Relaxed structures: R-3m YOF(0001) on Cccm SrGa2Te4(010)

6 cells of YOF(0001) on 1 of SrGa2Te4(010), with [10-10] along [100]; the film is strained by +3.1% and +2.5% in the plane and −2.4% along its normal. The learned potential PET-MAD placed the film on the substrate, for up to three pairs of terminations. DFT then relaxed up to 6 Å on each side of the interface, with the rest of the substrate held and the rest of the film rigid, and the same atoms of each slab alone.

The interface (36 F, 16 Ga, 36 O, 8 Sr, 32 Te and 36 Y atoms), relaxed in r2SCAN+rVV10:
164
Lattice="6.7235 0 0 0 11.715 0 0 0 56" pbc="T T F"
Sr 0.004 8.78 7.384
Te 1.479 5.846 7.519
Te 5.245 11.707 7.519
Ga 3.486 0.093 9.49
Te 1.787 2.076 9.51
Te 4.939 3.77 9.501
Ga 3.24 5.758 9.489
Ga 0.092 0.115 9.681
Ga 6.631 5.733 9.681
Te 4.923 7.804 9.719
Te 1.805 9.762 9.718
Te 5.052 0.011 11.625
Te 1.675 5.843 11.623
Sr 3.362 2.929 12.507
Sr 3.362 8.786 12.507
Te 1.757 0 13.398
Te 4.967 5.857 13.398
Ga 6.716 0 15.338
Ga 0.008 5.857 15.338
Te 5.043 2.04 15.427
Te 1.681 3.817 15.427
Te 1.681 7.897 15.427
Te 5.043 9.675 15.427
Ga 3.37 0 15.516
Ga 3.354 5.857 15.516
Te 1.605 0 17.456
Te 5.118 5.857 17.456
Sr 0 2.929 18.347
Sr 0 8.786 18.347
Te 5.118 0 19.238
Te 1.605 5.857 19.238
Ga 3.354 0 21.178
Ga 3.37 5.857 21.178
Te 1.681 2.04 21.267
Te 5.043 3.817 21.267
Te 5.043 7.897 21.267
Te 1.681 9.675 21.267
Ga 0.008 0 21.356
Ga 6.716 5.857 21.356
Te 4.967 0 23.296
Te 1.757 5.857 23.296
Sr 3.362 2.929 24.187
Sr 3.362 8.786 24.187
Te 4.993 5.882 25.071
Te 1.694 11.712 25.072
Te 1.701 3.919 26.932
Ga 0.013 5.974 27.026
Ga 6.613 11.629 26.978
Te 4.944 1.97 27.101
Ga 3.366 5.961 27.157
Te 1.69 7.946 27.229
Te 4.96 9.627 27.19
Ga 3.288 11.625 27.189
Te 5.072 5.785 29.124
Te 1.497 11.536 29.105
Sr 0.261 2.838 29.555
F 6.126 1.259 31.319
F 2.206 2.866 31.286
F 6.36 4.305 31.453
F 2.604 6.673 31.683
F 6.034 8.659 31.67
F 2.696 10.524 31.811
Y 1.574 0.821 32.543
Y 4.866 6.722 32.505
Y 1.504 8.616 32.52
Y 1.598 4.722 32.61
Y 4.866 10.513 32.581
Y 5.032 2.77 32.679
O 3.839 0.898 33.047
O 3.869 4.664 33.05
O 0.349 6.595 33.073
O 3.792 8.584 33.113
O 0.349 10.693 33.063
O 0.489 2.713 33.256
O 1.495 8.629 34.71
O 1.611 0.766 34.809
O 1.603 4.745 34.812
O 4.878 6.663 34.785
O 4.869 10.567 34.774
O 4.933 2.768 34.87
Y 3.799 0.809 35.316
Y 3.821 4.731 35.323
Y 0.396 6.667 35.292
Y 3.761 8.603 35.318
Y 0.422 10.589 35.29
Y 0.485 2.746 35.383
F 6.054 0.786 36.316
F 2.673 2.759 36.336
F 6.057 4.735 36.322
F 2.649 6.711 36.323
F 6.021 8.621 36.306
F 2.654 10.527 36.328
F 3.784 0.81 37.695
F 0.422 2.763 37.695
F 3.784 4.715 37.695
F 0.422 6.668 37.695
F 3.784 8.62 37.695
F 0.422 10.573 37.695
Y 6.026 0.811 38.695
Y 2.664 2.764 38.695
Y 6.026 4.716 38.695
Y 2.664 6.669 38.695
Y 6.026 8.621 38.695
Y 2.664 10.574 38.695
O 1.544 0.81 39.215
O 4.906 2.762 39.215
O 1.544 4.715 39.215
O 4.906 6.667 39.215
O 1.544 8.62 39.215
O 4.906 10.572 39.215
O 6.025 0.81 40.932
O 2.663 2.763 40.932
O 6.025 4.715 40.932
O 2.663 6.668 40.932
O 6.025 8.62 40.932
O 2.663 10.572 40.932
Y 1.545 0.811 41.452
Y 4.907 2.763 41.452
Y 1.545 4.716 41.452
Y 4.907 6.668 41.452
Y 1.545 8.621 41.452
Y 4.907 10.573 41.452
F 3.785 0.809 42.453
F 0.423 2.762 42.453
F 3.785 4.714 42.453
F 0.423 6.667 42.453
F 3.785 8.619 42.453
F 0.423 10.572 42.453
F 1.543 0.81 43.819
F 4.904 2.763 43.819
F 1.543 4.715 43.819
F 4.904 6.668 43.819
F 1.543 8.62 43.819
F 4.904 10.573 43.819
Y 3.779 0.811 44.831
Y 0.417 2.764 44.831
Y 3.779 4.716 44.831
Y 0.417 6.669 44.831
Y 3.779 8.621 44.831
Y 0.417 10.574 44.831
O 6.024 0.809 45.36
O 2.662 2.761 45.36
O 6.024 4.714 45.36
O 2.662 6.666 45.36
O 6.024 8.619 45.36
O 2.662 10.571 45.36
O 3.778 0.808 47.039
O 0.416 2.761 47.039
O 3.778 4.713 47.039
O 0.416 6.666 47.039
O 3.778 8.618 47.039
O 0.416 10.571 47.039
Y 6.022 0.807 47.575
Y 2.66 2.76 47.575
Y 6.022 4.712 47.575
Y 2.66 6.665 47.575
Y 6.022 8.617 47.575
Y 2.66 10.569 47.575
F 1.534 0.81 48.575
F 4.896 2.763 48.575
F 1.534 4.715 48.575
F 4.896 6.668 48.575
F 1.534 8.62 48.575
F 4.896 10.573 48.575

The strained slab of R-3m YOF(0001) alone (36 F, 36 O and 36 Y atoms), relaxed in r2SCAN+rVV10:
108
Lattice="6.7235 0 0 0 11.715 0 0 0 30.24" pbc="T T F"
F 6.036 0.821 6.631
F 2.672 2.772 6.631
F 6.036 4.726 6.63
F 2.673 6.678 6.631
F 6.037 8.631 6.63
F 2.672 10.581 6.631
Y 1.545 0.821 7.632
Y 4.907 2.772 7.632
Y 1.545 4.725 7.632
Y 4.907 6.677 7.632
Y 1.545 8.631 7.632
Y 4.907 10.582 7.632
O 3.791 0.82 8.161
O 0.428 2.773 8.162
O 3.79 4.724 8.161
O 0.428 6.678 8.161
O 3.791 8.63 8.161
O 0.428 10.584 8.162
O 1.543 0.821 9.841
O 4.904 2.772 9.841
O 1.543 4.726 9.841
O 4.904 6.677 9.841
O 1.543 8.631 9.841
O 4.904 10.582 9.842
Y 3.786 0.82 10.369
Y 0.424 2.773 10.37
Y 3.786 4.725 10.369
Y 0.425 6.678 10.369
Y 3.787 8.63 10.369
Y 0.425 10.583 10.369
F 6.024 0.82 11.372
F 2.662 2.774 11.372
F 6.024 4.725 11.372
F 2.662 6.678 11.372
F 6.025 8.63 11.372
F 2.662 10.583 11.372
F 3.777 0.82 12.748
F 0.415 2.773 12.748
F 3.777 4.725 12.748
F 0.415 6.678 12.748
F 3.777 8.63 12.748
F 0.415 10.583 12.748
Y 6.019 0.821 13.748
Y 2.657 2.774 13.748
Y 6.019 4.726 13.748
Y 2.657 6.679 13.748
Y 6.019 8.631 13.748
Y 2.657 10.584 13.748
O 1.537 0.82 14.269
O 4.899 2.772 14.269
O 1.537 4.725 14.269
O 4.899 6.677 14.269
O 1.537 8.63 14.269
O 4.899 10.582 14.269
O 6.017 0.82 15.986
O 2.656 2.773 15.986
O 6.017 4.725 15.986
O 2.656 6.678 15.986
O 6.017 8.63 15.986
O 2.656 10.583 15.986
Y 1.538 0.821 16.505
Y 4.9 2.773 16.505
Y 1.538 4.726 16.505
Y 4.9 6.678 16.505
Y 1.538 8.631 16.505
Y 4.9 10.583 16.505
F 3.778 0.819 17.506
F 0.416 2.772 17.506
F 3.778 4.724 17.506
F 0.416 6.677 17.506
F 3.778 8.629 17.506
F 0.416 10.582 17.506
F 1.536 0.82 18.872
F 4.897 2.773 18.872
F 1.536 4.725 18.872
F 4.897 6.678 18.872
F 1.536 8.63 18.872
F 4.897 10.583 18.872
Y 3.772 0.822 19.884
Y 0.41 2.774 19.884
Y 3.772 4.726 19.884
Y 0.41 6.679 19.884
Y 3.772 8.632 19.884
Y 0.41 10.584 19.884
O 6.016 0.819 20.413
O 2.655 2.772 20.413
O 6.016 4.724 20.413
O 2.655 6.677 20.413
O 6.016 8.629 20.413
O 2.655 10.581 20.413
O 3.771 0.818 22.092
O 0.409 2.771 22.092
O 3.771 4.723 22.092
O 0.409 6.676 22.092
O 3.771 8.628 22.092
O 0.409 10.581 22.092
Y 6.015 0.817 22.628
Y 2.653 2.77 22.628
Y 6.015 4.722 22.628
Y 2.653 6.675 22.628
Y 6.015 8.627 22.628
Y 2.653 10.58 22.628
F 1.527 0.821 23.629
F 4.888 2.773 23.629
F 1.527 4.726 23.629
F 4.888 6.678 23.629
F 1.527 8.631 23.629
F 4.888 10.583 23.629
